Relaxed structures: CuZn(110) on TiN(001) (rock salt structure)

The metal film is strained to fit the substrate, and the learned potential PET-MAD placed it. DFT then relaxed the substrate's upper half and the film's two nearest planes, with the rest of the film rigid.

The strained film alone (28 Cu and 28 Zn atoms), relaxed in r2SCAN+rVV10:
56
Lattice="2.9876 5.9753 0 -11.9505 2.9876 0 0 0 26.4249" pbc="T T F"
Zn -1.983 1.906 14.438
Zn -9.293 2.783 14.415
Zn 0.67 3.175 14.428
Zn -4.041 5.314 14.424
Zn -1.598 6.616 14.412
Zn -8.786 7.46 14.402
Zn -6.606 4.043 14.461
Cu 0.334 0.842 14.747
Cu -1.677 4.25 14.75
Cu 0.782 5.534 14.738
Cu -6.41 6.4 14.739
Cu -3.963 7.681 14.719
Cu -4.289 2.973 14.76
Cu -8.942 5.115 14.758
Cu -3.286 1.254 16.613
Cu -0.654 2.537 16.606
Cu -7.966 3.392 16.601
Cu -5.314 4.677 16.633
Cu -10.017 6.806 16.636
Cu -7.531 8.084 16.636
Cu -2.8 5.951 16.657
Zn -5.615 2.337 16.754
Zn -2.992 3.592 16.768
Zn -10.282 4.46 16.751
Zn -0.437 4.88 16.786
Zn -7.674 5.727 16.772
Zn 2.069 6.174 16.768
Zn -5.157 7.025 16.775
Cu 0.398 0.827 18.792
Zn -1.949 1.894 18.792
Zn -9.205 2.747 18.792
Cu -4.297 2.961 18.792
Zn 0.612 3.174 18.792
Zn -6.644 4.028 18.792
Cu -1.736 4.241 18.792
Cu -8.992 5.095 18.792
Zn -4.083 5.308 18.792
Cu 0.825 5.522 18.792
Cu -6.431 6.375 18.792
Zn -1.522 6.589 18.792
Zn -8.778 7.442 18.792
Cu -3.87 7.656 18.792
Cu -3.23 1.254 20.847
Zn -5.577 2.321 20.847
Cu -0.669 2.534 20.847
Cu -7.925 3.388 20.847
Zn -3.016 3.601 20.847
Cu 1.892 3.814 20.847
Zn -10.272 4.455 20.847
Cu -5.364 4.668 20.847
Zn -0.455 4.881 20.847
Zn -7.711 5.735 20.847
Cu -2.803 5.949 20.847
Zn 2.105 6.162 20.847
Zn -5.15 7.016 20.847
Cu -7.498 8.082 20.847

The substrate's slab alone (36 N and 36 Ti atoms), relaxed in r2SCAN+rVV10:
72
Lattice="2.9876 5.9753 0 -11.9505 2.9876 0 0 0 26.4249" pbc="T T F"
N 0 0 5.5
N -8.963 2.987 5.5
N -5.976 2.987 5.5
N -2.988 2.987 5.5
N 0 2.987 5.5
N -8.963 5.975 5.5
N -5.976 5.975 5.5
N -2.988 5.975 5.5
N 0 5.975 5.5
Ti -4.482 1.493 5.66
Ti -1.494 1.493 5.66
Ti -10.457 4.481 5.66
Ti -7.469 4.481 5.66
Ti -4.482 4.481 5.66
Ti -1.494 4.481 5.66
Ti 1.494 4.481 5.66
Ti -7.469 7.469 5.66
Ti -4.482 7.469 5.66
Ti 0 0 7.657
N -4.482 1.494 7.657
N -1.494 1.494 7.657
Ti -8.963 2.988 7.657
Ti -5.975 2.988 7.657
Ti -2.988 2.988 7.657
Ti 0 2.988 7.657
N -10.457 4.481 7.657
N -7.469 4.481 7.657
N -4.481 4.481 7.657
N -1.494 4.481 7.657
N 1.494 4.481 7.657
Ti -8.963 5.975 7.657
Ti -5.975 5.975 7.657
Ti -2.988 5.975 7.657
Ti 0 5.975 7.657
N -7.469 7.469 7.657
N -4.481 7.469 7.657
N 0 0 9.789
Ti -4.481 1.494 9.756
Ti -1.493 1.494 9.756
N -8.963 2.988 9.789
N -5.975 2.988 9.789
N -2.987 2.988 9.789
N 0 2.988 9.789
Ti -10.456 4.482 9.756
Ti -7.469 4.481 9.756
Ti -4.481 4.481 9.756
Ti -1.493 4.481 9.756
Ti 1.494 4.481 9.756
N -8.963 5.975 9.789
N -5.975 5.975 9.789
N -2.987 5.975 9.789
N 0 5.975 9.789
Ti -7.469 7.469 9.756
Ti -4.481 7.469 9.756
Ti 0.001 0 11.777
Ti -8.962 2.988 11.777
Ti -5.975 2.988 11.777
Ti -2.987 2.988 11.777
Ti 0.001 2.988 11.777
Ti -8.962 5.975 11.777
Ti -5.975 5.975 11.777
Ti -2.987 5.975 11.777
Ti 0.001 5.975 11.777
N -4.481 1.494 11.932
N -1.493 1.494 11.932
N -10.456 4.482 11.932
N -7.469 4.482 11.932
N -4.481 4.482 11.932
N -1.493 4.482 11.932
N 1.494 4.482 11.932
N -7.469 7.469 11.932
N -4.481 7.469 11.932

The strained film alone (28 Cu and 28 Zn atoms), relaxed in r2SCAN+rVV10:
56
Lattice="2.9876 5.9753 0 -11.9505 2.9876 0 0 0 26.4249" pbc="T T F"
Zn -1.802 1.977 13.958
Zn -9.057 2.831 13.958
Zn 0.759 3.258 13.958
Zn -6.496 4.111 13.958
Zn -3.936 5.392 13.958
Zn -1.375 6.672 13.958
Zn -8.63 7.526 13.958
Cu -6.711 1.763 14.251
Cu -4.15 3.044 14.251
Cu -11.405 3.897 14.251
Cu -1.589 4.324 14.251
Cu -8.845 5.178 14.251
Cu 0.972 5.605 14.251
Cu -6.284 6.458 14.251
Cu -3.087 1.344 16.182
Cu -0.526 2.625 16.182
Cu -7.782 3.478 16.182
Cu -5.221 4.759 16.182
Cu -2.66 6.039 16.182
Cu -9.916 6.893 16.182
Cu -7.355 8.173 16.182
Zn -0.741 0.278 16.291
Zn -5.435 2.412 16.291
Zn -2.874 3.692 16.291
Zn -10.13 4.545 16.291
Zn -0.314 4.972 16.291
Zn -7.569 5.826 16.291
Zn -5.009 7.106 16.291
Cu -6.717 1.773 18.33
Zn -1.808 1.987 18.33
Zn -9.064 2.84 18.33
Cu -4.156 3.054 18.33
Zn 0.752 3.267 18.33
Cu -11.412 3.907 18.33
Zn -6.503 4.121 18.33
Cu -1.595 4.334 18.33
Cu -8.851 5.188 18.33
Zn -3.942 5.401 18.33
Cu 0.966 5.614 18.33
Cu -6.29 6.468 18.33
Zn -1.382 6.682 18.33
Zn -8.637 7.535 18.33
Zn -0.741 0.28 20.385
Cu -3.089 1.346 20.385
Zn -5.436 2.414 20.385
Cu -0.528 2.627 20.385
Cu -7.784 3.48 20.385
Zn -2.875 3.694 20.385
Zn -10.131 4.548 20.385
Cu -5.223 4.761 20.385
Zn -0.315 4.974 20.385
Zn -7.57 5.828 20.385
Cu -2.662 6.041 20.385
Cu -9.918 6.895 20.385
Zn -5.01 7.108 20.385
Cu -7.357 8.175 20.385
